Crystal record: MgTlO6I (P312)

The starting structure is a guess, made by putting other elements into another crystal's structure, and relaxing or resizing it with learned potentials.

How was it computed?
Structure relaxed by HSE06 in our DFT code. Relaxed separately: r2SCAN (our DFT code) and the machine-learned potential MACE-MPA-0.

Computing times, on virtual CPUs of a shared AMD EPYC server
Method | k-points | One run
HSE06 (our DFT code) | 5×5×5 | 47 s on 2 CPUs
r2SCAN (our DFT code) | 5×5×5 | 23 s on 1 CPU
r2SCAN+rVV10 (our DFT code) | 5×5×5 | 11 s on 1 CPU
HLE17 (VASP) | 5×5×5 | not given
M08-SO (VASP) | 3×3×3 | not given
MACE-MPA-0 | n/a | under 1 s on 1 CPU
One run is the wall time to compute the 9-atom cell from scratch, at fixed geometry with those k-points, plus any analysis of its bands, orbitals and charges, which differs between methods.

Spin-orbit coupling is left out of the properties listed below, though the crystal holds I and Tl. The formation energy's elemental references include the I2 molecule.

Where are the atoms?
{"space_group": "P312 (No. 149)", "abc_angstrom": [5.166, 5.166, 4.683], "angles": [90, 90, 120], "sites": [["O", "6l", 0.6516, 0.0252, 0.2774], ["Mg", "1d", 0.3333, 0.6667, 0.5], ["I", "1f", 0.6667, 0.3333, 0.5], ["Tl", "1a", 0, 0, 0]]}

What is known of its stability?
At 0 K, HSE06 finds no imaginary vibration at the zone centre.

What does the calculation predict?
Property | Method and value
Band gap (eV) | HSE06 gives 2.03, r2SCAN gives 0.89
Formation energy (eV/atom) | HSE06 gives −0.922, r2SCAN gives −1.095, MACE-MPA-0 gives −1.154
Volume per atom (Å³) | HSE06 gives 12.03, r2SCAN gives 12.13, MACE-MPA-0 gives 12.76
Bulk modulus (GPa) | MACE-MPA-0 gives 106
Harmonic-mean electron mass (m_e) | r2SCAN gives 0.230
Shear modulus (GPa) | MACE-MPA-0 gives 45

In HSE06 the gap is indirect. M08-SO typically makes a semiconductor's gap 1.7 eV too wide. The hybrid M08-SO in the program VASP disagrees on the band gap, giving 4.90 eV. Local-orbital LDA in the program SIESTA disagrees on the band gap, giving 0.00 eV.